Relaxed structures: Aem2 Ta3S2(010) on Cmce BaSiN2(010)

1 cell of Ta3S2(010) on 1 of BaSiN2(010), with [001] along [100]; the film is strained by +1.3% and −0.4% in the plane and +0.1% along its normal. The learned potential PET-MAD placed the film on the substrate, for up to three pairs of terminations. DFT then relaxed up to 6 Å on each side of the interface, with the rest of the substrate held and the rest of the film rigid, and the same atoms of each slab alone.

The interface (16 Ba, 32 N, 16 S, 16 Si and 24 Ta atoms), relaxed in r2SCAN+rVV10:
104
Lattice="5.5994 0 0 0 7.5741 0 0 0 53.76" pbc="T T F"
Ba 2.805 0.371 7.332
Ba 0.004 3.434 7.326
N 0 0.67 8.04
N 2.801 3.132 8.042
N 1.401 5.685 8.128
N 4.201 5.688 8.124
Si 2.802 4.818 8.606
Si 0.002 6.558 8.606
Si 0.003 1.087 9.767
Si 2.803 2.716 9.768
N 1.403 1.901 10.33
N 4.201 1.9 10.331
N 2.803 4.391 10.339
N 0.002 6.987 10.337
Ba 0.001 4.317 11.062
Ba 2.803 7.06 11.059
Ba 0 0.492 13.009
Ba 2.8 3.295 13.009
N 2.8 0.611 13.724
N 0 3.176 13.724
N 1.4 5.681 13.774
N 4.2 5.681 13.774
Si 0 4.85 14.319
Si 2.8 6.511 14.319
Si 2.8 1.063 15.439
Si 0 2.724 15.439
N 1.4 1.893 15.984
N 4.2 1.893 15.984
N 0 4.398 16.034
N 2.8 6.963 16.034
Ba 2.8 4.279 16.75
Ba 0 7.082 16.75
Ba 2.8 0.492 18.694
Ba 0 3.295 18.694
N 0 0.611 19.41
N 2.8 3.176 19.41
N 1.4 5.681 19.459
N 4.2 5.681 19.459
Si 2.8 4.85 20.004
Si 0 6.511 20.004
Si 0 1.063 21.125
Si 2.8 2.724 21.125
N 1.4 1.893 21.67
N 4.2 1.893 21.67
N 2.8 4.398 21.719
N 0 6.963 21.719
Ba 0 4.279 22.435
Ba 2.8 7.082 22.435
Ba 5.592 0.527 24.4
Ba 2.79 3.254 24.401
N 2.784 0.568 25.07
N 5.577 3.212 25.074
N 1.391 5.668 25.06
N 4.192 5.684 25.059
Si 5.586 4.888 25.66
Si 2.787 6.465 25.655
Si 2.773 1 26.808
Si 5.571 2.779 26.812
N 1.368 1.881 27.217
N 4.166 1.899 27.229
N 5.582 4.457 27.37
N 2.78 6.894 27.362
Ba 2.741 4.133 28.247
Ba 5.549 7.233 28.239
S 3.067 0.505 30.515
S 0.275 2.8 30.506
S 3.14 4.756 31.788
S 0.34 6.132 31.785
Ta 1.045 0.906 31.861
Ta 3.845 2.407 31.852
Ta 1.041 3.77 32.742
Ta 3.844 7.118 32.744
Ta 2.449 1.625 34.231
Ta 5.248 1.692 34.232
Ta 3.755 4.256 34.17
Ta 0.953 6.63 34.17
Ta 1.088 3.791 35.625
Ta 3.89 7.099 35.623
S 3.181 4.772 36.497
S 0.377 6.117 36.498
Ta 1.049 0.899 36.641
Ta 3.849 2.416 36.64
S 3.151 0.34 37.798
S 0.354 2.974 37.802
S 0.351 0.343 39.201
S 3.154 2.973 39.202
Ta 3.848 0.901 40.363
Ta 1.05 2.415 40.362
S 0.38 4.77 40.505
S 3.178 6.119 40.503
Ta 3.886 3.792 41.381
Ta 1.09 7.098 41.375
Ta 5.207 1.626 42.77
Ta 2.407 1.687 42.767
Ta 0.971 4.261 42.817
Ta 3.771 6.625 42.816
Ta 3.84 3.794 44.234
Ta 1.042 7.094 44.232
Ta 3.84 0.904 45.138
Ta 1.039 2.405 45.14
S 0.363 4.741 45.164
S 3.159 6.143 45.163
S 0.27 0.481 46.44
S 3.072 2.823 46.437

The strained slab of Aem2 Ta3S2(010) alone (16 S and 24 Ta atoms), relaxed in r2SCAN+rVV10:
40
Lattice="5.5994 0 0 0 7.5741 0 0 0 30.24" pbc="T T F"
S 3.066 0.492 7.142
S 0.266 2.828 7.142
Ta 1.006 0.896 8.435
Ta 3.806 2.424 8.435
S 3.13 4.771 8.462
S 0.331 6.122 8.462
Ta 1.026 3.763 9.353
Ta 3.826 7.131 9.352
Ta 2.423 1.628 10.835
Ta 5.222 1.692 10.834
Ta 3.732 4.243 10.804
Ta 0.933 6.65 10.805
Ta 1.052 3.793 12.244
Ta 3.854 7.101 12.242
S 3.145 4.774 13.117
S 0.341 6.119 13.117
Ta 1.013 0.901 13.26
Ta 3.813 2.418 13.26
S 3.115 0.342 14.417
S 0.319 2.976 14.422
S 0.315 0.345 15.821
S 3.118 2.974 15.822
Ta 3.812 0.903 16.983
Ta 1.014 2.417 16.981
S 0.344 4.771 17.124
S 3.142 6.121 17.123
Ta 3.851 3.794 18.001
Ta 1.054 7.1 17.995
Ta 5.171 1.628 19.389
Ta 2.371 1.689 19.387
Ta 0.935 4.263 19.436
Ta 3.735 6.627 19.436
Ta 3.804 3.796 20.853
Ta 1.006 7.096 20.851
Ta 3.804 0.906 21.758
Ta 1.004 2.407 21.759
S 0.327 4.742 21.783
S 3.123 6.145 21.783
S 0.234 0.483 23.06
S 3.036 2.825 23.056
